Relaxed structures from a DFT study of an adatom of K on free-standing monolayer 1T-HfS2

They can include metastable forms and reference structures, such as a clean host or a free molecule. Learned potentials proposed many of the starting structures, and made any amorphous part.

A slab (Hf36KS72, net moment 1 μB), relaxed in HSE06:
109
Lattice="21.8967 0 0 -10.9484 18.9631 0 0 0 19" pbc="T T F"
S 1.859 1.071 6.884
S 20.038 1.071 6.885
S 0 4.224 6.939
S 18.221 4.228 6.95
S 10.949 16.822 6.872
S -7.292 16.855 6.939
S 7.292 16.855 6.937
S 5.499 1.071 6.96
S 9.131 1.065 6.998
S 12.765 1.065 6.998
S 16.398 1.071 6.958
S 3.676 4.228 6.951
S 7.312 4.223 7.005
S 10.948 4.22 7.012
S 14.584 4.224 7.005
S -1.833 7.379 6.975
S 1.833 7.379 6.975
S 5.487 7.375 6.999
S 9.128 7.372 7.019
S 12.768 7.372 7.018
S 16.409 7.375 6.999
S -3.656 10.532 6.991
S 0 10.536 6.98
S 3.655 10.532 6.99
S 7.305 10.524 6.993
S 10.948 10.52 7.005
S 14.592 10.524 6.993
S -5.474 13.687 6.975
S -1.825 13.696 6.985
S 1.824 13.696 6.984
S 5.474 13.686 6.974
S 9.126 13.664 6.959
S 12.77 13.664 6.96
S -3.642 16.862 6.969
S 0 16.864 6.991
S 3.641 16.862 6.968
Hf 0 0 8.196
Hf 3.678 0.008 8.343
Hf 18.219 0.008 8.343
Hf 1.845 3.18 8.34
Hf 20.052 3.18 8.341
Hf 9.116 15.775 8.336
Hf 12.78 15.775 8.337
Hf 7.31 0 8.416
Hf 10.948 0.001 8.432
Hf 14.587 0.001 8.414
Hf 5.489 3.168 8.418
Hf 9.128 3.161 8.447
Hf 12.77 3.162 8.447
Hf 16.409 3.168 8.416
Hf -3.655 6.328 8.414
Hf 0 6.328 8.389
Hf 3.654 6.328 8.414
Hf 7.303 6.322 8.446
Hf 14.594 6.322 8.447
Hf -5.474 9.48 8.432
Hf -1.825 9.483 8.416
Hf 1.825 9.483 8.415
Hf 5.474 9.48 8.431
Hf 9.123 9.475 8.447
Hf 12.774 9.475 8.447
Hf -7.292 12.633 8.415
Hf -3.646 12.641 8.416
Hf 0 12.642 8.418
Hf 3.646 12.641 8.415
Hf 7.292 12.633 8.414
Hf 10.949 12.624 8.419
Hf -5.467 15.799 8.391
Hf -1.823 15.803 8.416
Hf 1.823 15.803 8.416
Hf 5.466 15.799 8.388
Hf 10.948 6.319 8.461
S 0 2.067 9.763
S 3.625 2.092 9.807
S 18.272 2.092 9.806
S -1.816 5.242 9.819
S 1.816 5.242 9.82
S 0 8.414 9.842
S -7.318 14.769 9.826
S -3.66 14.754 9.843
S 3.661 14.754 9.841
S 7.318 14.769 9.824
S 10.948 14.777 9.805
S -9.156 17.926 9.754
S -5.5 17.914 9.822
S 5.5 17.913 9.82
S 9.155 17.926 9.754
S 7.286 2.099 9.87
S 10.949 2.099 9.877
S 14.611 2.099 9.869
S 5.462 5.26 9.863
S 9.118 5.264 9.888
S 12.779 5.263 9.888
S 16.435 5.26 9.863
S -3.643 8.422 9.863
S 3.643 8.422 9.862
S 7.292 8.431 9.877
S 10.948 8.433 9.893
S 14.604 8.431 9.878
S -5.474 11.596 9.857
S -1.826 11.588 9.853
S 1.826 11.588 9.852
S 5.474 11.597 9.856
S 9.123 11.603 9.862
S 12.774 11.603 9.863
S 0 14.75 9.857
S -1.831 17.906 9.858
S 1.832 17.906 9.858
K 10.949 18.952 12.128

A slab (Hf36KS72, charge -1), relaxed in r2SCAN+rVV10:
109
Lattice="21.7999 0 0 -10.8999 18.8793 0 0 0 19" pbc="T T F"
S 19.983 1.049 6.942
S 1.843 1.058 6.973
S 5.463 1.056 7.039
S 9.082 1.054 7.05
S 12.701 1.055 7.034
S 16.326 1.057 6.968
S 0.021 4.214 6.973
S 3.661 4.211 7.014
S 10.892 4.203 7.048
S 14.505 4.212 7.013
S 18.148 4.213 6.965
S 12.706 7.346 7.05
S -1.816 7.352 7.018
S 1.83 7.351 7.036
S 16.337 7.352 7.034
S -3.636 10.493 7.046
S 0.003 10.493 7.043
S 3.638 10.487 7.05
S 14.529 10.487 7.046
S -5.448 13.633 7.046
S 1.815 13.632 7.045
S 5.448 13.62 7.036
S 9.084 13.604 7.015
S 12.718 13.621 7.037
S -7.259 16.778 7.023
S -3.63 16.783 7.046
S -0.005 16.783 7.047
S 3.625 16.777 7.015
S 7.261 16.757 6.972
S 10.905 16.757 6.968
S 7.273 4.203 7.055
S 5.46 7.345 7.053
S 9.082 7.343 7.067
S 7.269 10.479 7.05
S 10.897 10.48 7.053
S -1.817 13.636 7.057
Hf -1.816 3.17 8.342
Hf -10.88 18.868 8.343
Hf 7.246 18.868 8.342
Hf 14.521 0 8.447
Hf 1.848 3.165 8.413
Hf 16.319 3.165 8.406
Hf -3.638 6.303 8.447
Hf 0.005 6.304 8.449
Hf 5.443 15.724 8.448
Hf 9.083 15.697 8.41
Hf 3.645 0 8.452
Hf 7.27 0 8.488
Hf 10.896 0 8.485
Hf 5.462 3.149 8.485
Hf 9.084 3.149 8.498
Hf 12.705 3.148 8.48
Hf 3.64 6.302 8.483
Hf 7.269 6.295 8.504
Hf 10.897 6.295 8.502
Hf 14.526 6.303 8.479
Hf -5.451 9.443 8.483
Hf -1.817 9.442 8.477
Hf 1.818 9.443 8.484
Hf 5.451 9.439 8.498
Hf 9.083 9.437 8.504
Hf 12.715 9.439 8.496
Hf -7.264 12.584 8.485
Hf -3.632 12.587 8.492
Hf 0 12.587 8.491
Hf 3.631 12.584 8.485
Hf 7.262 12.576 8.482
Hf 10.905 12.576 8.482
Hf -9.077 15.724 8.451
Hf -5.448 15.732 8.481
Hf -1.817 15.733 8.493
Hf 1.815 15.732 8.478
S -0.009 2.093 9.836
S 18.173 2.094 9.829
S 9.083 17.84 9.832
S 3.612 2.098 9.895
S 7.261 2.096 9.938
S 10.908 2.095 9.932
S 14.555 2.099 9.894
S -1.817 5.209 9.861
S 1.805 5.227 9.895
S 5.442 5.24 9.929
S 9.084 5.242 9.947
S 12.726 5.24 9.925
S 16.36 5.226 9.891
S -3.631 8.374 9.916
S -0.003 8.375 9.914
S 3.628 8.387 9.936
S 7.265 8.393 9.946
S 10.903 8.392 9.948
S 14.539 8.386 9.93
S -5.451 11.536 9.927
S -1.817 11.531 9.931
S 1.819 11.537 9.927
S 5.451 11.545 9.934
S 9.083 11.548 9.927
S 12.715 11.544 9.933
S -7.281 14.694 9.92
S -3.638 14.686 9.931
S 0.006 14.687 9.933
S 3.647 14.695 9.915
S 7.277 14.703 9.896
S 10.889 14.702 9.893
S -9.115 17.849 9.864
S -5.466 17.837 9.92
S -1.815 17.833 9.929
S 1.833 17.838 9.916
S 5.481 17.849 9.861
K 19.978 1.05 12.058

A slab (Hf36KS72, charge -2, net moment 3 μB), relaxed in r2SCAN+rVV10:
109
Lattice="21.7999 0 0 -10.8999 18.8793 0 0 0 19" pbc="T T F"
S 19.982 1.047 6.97
S 1.841 1.056 6.997
S 16.328 1.055 7.001
S 0.019 4.21 6.998
S 3.659 4.209 7.033
S 14.51 4.208 7.038
S 18.148 4.21 7.001
S 1.827 7.349 7.05
S -1.816 7.35 7.043
S 9.084 13.607 7.033
S -7.258 16.776 7.042
S 3.626 16.776 7.046
S 7.262 16.757 6.999
S 10.903 16.756 6.997
S 5.463 1.053 7.052
S 9.084 1.052 7.069
S 12.706 1.052 7.054
S 7.274 4.199 7.068
S 10.895 4.199 7.069
S 5.458 7.344 7.065
S 9.085 7.341 7.074
S 12.71 7.343 7.069
S 16.341 7.347 7.053
S -3.635 10.491 7.066
S 0.002 10.492 7.066
S 3.638 10.486 7.065
S 7.269 10.48 7.064
S 10.899 10.481 7.066
S 14.53 10.486 7.067
S -5.448 13.631 7.066
S -1.815 13.635 7.073
S 1.816 13.634 7.068
S 5.448 13.625 7.05
S 12.718 13.621 7.05
S -3.628 16.781 7.067
S -0.002 16.781 7.069
Hf -1.815 3.167 8.377
Hf 1.847 3.165 8.437
Hf 16.322 3.159 8.442
Hf 9.082 15.695 8.441
Hf -10.881 18.865 8.374
Hf 7.248 18.864 8.383
Hf 3.641 -0.001 8.475
Hf 7.268 -0.001 8.508
Hf 10.898 -0.001 8.509
Hf 14.524 -0.001 8.478
Hf 5.46 3.146 8.503
Hf 9.085 3.148 8.515
Hf 12.71 3.147 8.505
Hf -3.636 6.3 8.48
Hf 0.004 6.302 8.476
Hf 3.64 6.301 8.5
Hf 7.269 6.294 8.515
Hf 10.9 6.294 8.517
Hf 14.53 6.298 8.506
Hf -5.452 9.44 8.505
Hf -1.816 9.441 8.501
Hf 1.82 9.441 8.504
Hf 5.452 9.439 8.513
Hf 9.084 9.439 8.515
Hf 12.716 9.438 8.513
Hf -7.266 12.584 8.508
Hf -3.632 12.587 8.515
Hf 0.003 12.586 8.515
Hf 3.635 12.585 8.506
Hf 7.263 12.579 8.497
Hf 10.903 12.577 8.503
Hf -5.45 15.732 8.5
Hf -1.815 15.732 8.516
Hf 1.818 15.732 8.508
Hf 5.447 15.727 8.48
Hf 12.72 15.723 8.474
S -0.001 2.095 9.866
S 3.614 2.098 9.92
S 14.553 2.097 9.925
S 18.171 2.095 9.872
S -1.815 5.21 9.901
S 1.809 5.228 9.92
S 16.361 5.227 9.924
S -3.63 8.378 9.942
S -0.001 8.377 9.941
S -7.278 14.693 9.941
S 3.646 14.691 9.945
S 7.277 14.696 9.923
S 10.89 14.699 9.922
S -9.111 17.846 9.899
S -5.463 17.833 9.942
S 1.831 17.835 9.946
S 5.479 17.846 9.906
S 9.085 17.831 9.87
S 7.261 2.096 9.955
S 10.906 2.095 9.956
S 5.443 5.24 9.951
S 9.084 5.242 9.962
S 12.724 5.239 9.955
S 3.63 8.386 9.953
S 7.266 8.392 9.961
S 10.902 8.392 9.962
S 14.538 8.388 9.955
S -5.451 11.536 9.955
S -1.816 11.531 9.955
S 1.82 11.535 9.955
S 5.453 11.542 9.953
S 9.083 11.545 9.951
S 12.715 11.542 9.954
S -3.637 14.685 9.955
S 0.006 14.685 9.957
S -1.817 17.832 9.958
K 19.994 1.047 12.03

A slab (Hf36KS72, charge +1), relaxed in HSE06:
109
Lattice="21.8967 0 0 -10.9484 18.9631 0 0 0 19" pbc="T T F"
S 20.074 1.055 6.844
S 1.844 1.07 6.886
S 5.483 1.063 6.926
S 9.122 1.06 6.932
S 12.764 1.062 6.917
S 16.406 1.069 6.877
S 0.024 4.223 6.886
S 3.668 4.224 6.925
S 7.302 4.219 6.942
S 10.943 4.219 6.937
S 14.581 4.225 6.914
S 18.229 4.223 6.88
S -1.822 7.378 6.912
S 1.837 7.377 6.926
S 5.48 7.374 6.941
S 9.123 7.374 6.944
S 12.767 7.376 6.934
S 16.413 7.378 6.919
S -3.65 10.537 6.924
S 0.004 10.536 6.926
S 3.655 10.531 6.931
S 7.301 10.528 6.936
S 10.946 10.529 6.934
S 14.594 10.533 6.928
S -5.473 13.694 6.924
S -1.824 13.696 6.927
S 1.825 13.692 6.922
S 5.477 13.684 6.917
S 9.124 13.676 6.914
S 12.772 13.686 6.919
S 7.304 16.835 6.877
S 10.947 16.835 6.88
S -7.294 16.857 6.912
S -3.647 16.86 6.926
S -0.003 16.859 6.922
S 3.646 16.854 6.904
Hf -1.824 3.184 8.243
Hf -10.928 18.952 8.243
Hf 7.28 18.952 8.238
Hf 1.856 3.178 8.326
Hf 16.393 3.179 8.314
Hf -3.654 6.336 8.333
Hf 0.006 6.336 8.338
Hf -9.112 15.791 8.333
Hf 1.82 15.8 8.345
Hf 5.465 15.792 8.328
Hf 9.125 15.767 8.314
Hf -7.283 18.96 8.339
Hf 3.634 18.961 8.328
Hf 7.305 -0.001 8.36
Hf 10.944 -0.001 8.355
Hf 5.489 3.163 8.372
Hf 9.124 3.163 8.372
Hf 12.759 3.164 8.362
Hf 3.659 6.332 8.372
Hf 7.303 6.324 8.381
Hf 10.945 6.324 8.376
Hf 14.589 6.332 8.361
Hf -5.475 9.487 8.355
Hf -1.824 9.488 8.35
Hf 1.827 9.487 8.36
Hf 5.476 9.481 8.372
Hf 9.124 9.478 8.376
Hf 12.772 9.481 8.367
Hf -7.294 12.639 8.355
Hf -3.647 12.643 8.358
Hf 0 12.643 8.358
Hf 3.646 12.639 8.355
Hf 7.294 12.629 8.361
Hf 10.954 12.629 8.361
Hf -5.467 15.8 8.35
Hf -1.824 15.801 8.358
S -0.019 2.096 9.735
S 18.263 2.096 9.729
S -1.826 5.237 9.747
S -9.151 17.924 9.747
S 5.5 17.925 9.74
S 9.122 17.929 9.729
S 3.635 2.103 9.781
S 7.299 2.103 9.804
S 10.954 2.103 9.798
S 14.614 2.103 9.77
S 1.814 5.257 9.781
S 5.471 5.266 9.808
S 9.126 5.266 9.811
S 12.78 5.265 9.799
S 16.432 5.256 9.772
S -3.647 8.418 9.782
S -0.003 8.42 9.785
S 3.645 8.43 9.803
S 7.298 8.432 9.81
S 10.952 8.43 9.807
S 14.603 8.428 9.796
S -5.474 11.589 9.791
S -1.824 11.586 9.791
S 1.826 11.591 9.793
S 5.473 11.596 9.798
S 9.124 11.596 9.798
S 12.776 11.593 9.796
S -7.306 14.757 9.782
S -3.652 14.751 9.791
S 0.005 14.752 9.789
S 3.658 14.759 9.778
S 7.304 14.765 9.77
S 10.943 14.764 9.772
S -5.483 17.911 9.786
S -1.822 17.909 9.793
S 1.837 17.912 9.778
K 20.063 1.047 12.156

A slab (Hf36KS72, charge +1), relaxed in rev-vdW-DF2:
109
Lattice="21.7761 0 0 -10.888 18.8586 0 0 0 19" pbc="T T F"
S 19.961 1.048 6.839
S 1.829 1.06 6.87
S 5.45 1.056 6.903
S 9.073 1.056 6.91
S 12.696 1.056 6.902
S 16.317 1.06 6.868
S 0.018 4.197 6.87
S 3.645 4.2 6.903
S 7.262 4.197 6.923
S 10.884 4.197 6.922
S 14.5 4.2 6.902
S 18.128 4.197 6.869
S -1.815 7.334 6.891
S 1.825 7.335 6.903
S 5.451 7.334 6.923
S 9.073 7.334 6.931
S 12.695 7.334 6.922
S 16.321 7.335 6.902
S -3.633 10.475 6.898
S 0.003 10.475 6.898
S 3.636 10.472 6.91
S 7.262 10.47 6.922
S 10.884 10.47 6.922
S 14.51 10.473 6.91
S -5.448 13.618 6.898
S -1.815 13.62 6.896
S 1.817 13.617 6.897
S 5.448 13.61 6.902
S 9.073 13.601 6.902
S 12.698 13.61 6.902
S 7.262 16.744 6.868
S 10.884 16.744 6.869
S -7.259 16.763 6.89
S -3.629 16.767 6.898
S -0.001 16.767 6.897
S 3.629 16.763 6.889
Hf -1.815 3.165 8.253
Hf 1.844 3.16 8.321
Hf 16.302 3.16 8.32
Hf -3.635 6.3 8.334
Hf 0.004 6.301 8.335
Hf -1.815 9.435 8.34
Hf -3.628 12.573 8.344
Hf -0.002 12.573 8.344
Hf -9.063 15.704 8.334
Hf -5.439 15.712 8.34
Hf -1.815 15.714 8.344
Hf 1.809 15.712 8.339
Hf 5.434 15.704 8.333
Hf 9.073 15.68 8.319
Hf -10.87 18.847 8.252
Hf 7.239 18.847 8.251
Hf -7.245 18.856 8.335
Hf 3.613 18.856 8.333
Hf 7.263 -0.002 8.351
Hf 10.882 -0.002 8.35
Hf 5.457 3.145 8.366
Hf 9.073 3.145 8.371
Hf 12.689 3.145 8.364
Hf 3.637 6.296 8.366
Hf 7.261 6.288 8.381
Hf 10.884 6.288 8.38
Hf 14.508 6.296 8.365
Hf -5.445 9.434 8.351
Hf 1.815 9.434 8.351
Hf 5.445 9.428 8.371
Hf 9.073 9.426 8.38
Hf 12.701 9.428 8.37
Hf -7.255 12.569 8.351
Hf 3.625 12.569 8.35
Hf 7.253 12.559 8.364
Hf 10.893 12.559 8.365
S -0.014 2.087 9.756
S 3.615 2.091 9.793
S 7.256 2.088 9.814
S 10.891 2.088 9.813
S 14.531 2.091 9.791
S 18.159 2.087 9.755
S -1.815 5.212 9.766
S 1.804 5.228 9.793
S 5.438 5.235 9.82
S 9.073 5.234 9.828
S 12.709 5.234 9.819
S 16.342 5.228 9.792
S -3.625 8.374 9.794
S -0.005 8.375 9.794
S 3.622 8.383 9.814
S 7.255 8.384 9.828
S 10.891 8.383 9.828
S 14.524 8.382 9.814
S -5.442 11.526 9.8
S -1.815 11.523 9.794
S 1.812 11.526 9.8
S 5.439 11.531 9.813
S 9.073 11.532 9.819
S 12.707 11.53 9.814
S -7.263 14.675 9.794
S -3.631 14.669 9.794
S 0.002 14.669 9.794
S 3.633 14.675 9.793
S 7.262 14.682 9.791
S 10.884 14.682 9.791
S -9.097 17.823 9.766
S -5.452 17.81 9.794
S -1.815 17.807 9.8
S 1.823 17.81 9.793
S 5.466 17.823 9.765
S 9.072 17.826 9.755
K 19.961 1.045 12.16

A slab (Hf36KS72, net moment 1 μB), relaxed in rev-vdW-DF2:
109
Lattice="21.7761 0 0 -10.888 18.8586 0 0 0 19" pbc="T T F"
S 19.959 1.048 6.891
S 1.835 1.058 6.915
S 16.313 1.058 6.914
S 0.018 4.205 6.919
S 3.652 4.205 6.948
S 18.128 4.202 6.91
S -1.815 7.339 6.948
S 7.256 16.742 6.92
S 10.887 16.741 6.911
S 3.625 16.761 6.946
S 5.453 1.056 6.963
S 9.073 1.054 6.971
S 12.692 1.055 6.962
S 7.264 4.198 6.983
S 10.882 4.197 6.976
S 14.493 4.205 6.954
S 1.825 7.34 6.965
S 5.452 7.336 6.981
S 9.072 7.334 6.991
S 12.694 7.336 6.978
S 16.319 7.339 6.962
S -3.633 10.479 6.966
S 0.003 10.478 6.962
S 3.634 10.474 6.976
S 7.26 10.469 6.978
S 10.884 10.469 6.982
S 14.511 10.474 6.967
S -5.445 13.617 6.962
S -1.815 13.62 6.968
S 1.815 13.617 6.965
S 5.444 13.608 6.964
S 9.073 13.593 6.951
S 12.7 13.608 6.962
S -7.255 16.762 6.951
S -3.628 16.765 6.96
S -0.003 16.765 6.966
Hf -1.814 3.166 8.302
Hf -10.868 18.847 8.3
Hf 7.239 18.847 8.304
Hf 10.883 -0.001 8.416
Hf 14.504 0 8.392
Hf 5.458 3.144 8.424
Hf 9.074 3.144 8.433
Hf 12.69 3.145 8.422
Hf 1.847 3.161 8.364
Hf 16.302 3.161 8.363
Hf -3.635 6.298 8.391
Hf 0.005 6.3 8.394
Hf 3.638 6.296 8.425
Hf 7.263 6.287 8.441
Hf 10.886 6.288 8.44
Hf 14.51 6.296 8.422
Hf -5.445 9.434 8.415
Hf -1.816 9.434 8.408
Hf 1.815 9.434 8.418
Hf 5.446 9.428 8.435
Hf 9.075 9.426 8.441
Hf 12.703 9.428 8.432
Hf -7.254 12.569 8.416
Hf -3.629 12.573 8.416
Hf -0.002 12.574 8.417
Hf 3.626 12.57 8.418
Hf 7.255 12.561 8.424
Hf 10.895 12.56 8.423
Hf -9.063 15.704 8.392
Hf -5.439 15.713 8.408
Hf -1.815 15.714 8.416
Hf 1.811 15.714 8.408
Hf 5.437 15.705 8.393
Hf 9.076 15.678 8.364
Hf -7.246 18.856 8.394
Hf -3.626 18.857 8.417
S -0.007 2.09 9.806
S 3.614 2.093 9.846
S 18.156 2.091 9.8
S -1.814 5.209 9.822
S 16.343 5.224 9.849
S 10.883 14.683 9.846
S -9.097 17.825 9.821
S 5.471 17.826 9.823
S 9.076 17.821 9.803
S 7.255 2.09 9.883
S 10.894 2.089 9.876
S 14.536 2.094 9.852
S 1.805 5.224 9.85
S 5.439 5.234 9.879
S 9.075 5.235 9.892
S 12.712 5.234 9.878
S -3.625 8.371 9.864
S -0.003 8.371 9.86
S 3.624 8.38 9.883
S 7.258 8.383 9.89
S 10.893 8.383 9.895
S 14.526 8.38 9.876
S -5.441 11.525 9.868
S -1.815 11.521 9.868
S 1.814 11.525 9.87
S 5.443 11.531 9.881
S 9.076 11.532 9.879
S 12.707 11.531 9.88
S -7.265 14.676 9.864
S -3.631 14.669 9.865
S 0.004 14.67 9.871
S 3.637 14.676 9.859
S 7.268 14.684 9.852
S -5.454 17.812 9.862
S -1.813 17.809 9.869
S 1.826 17.814 9.861
K 19.964 1.048 12.109
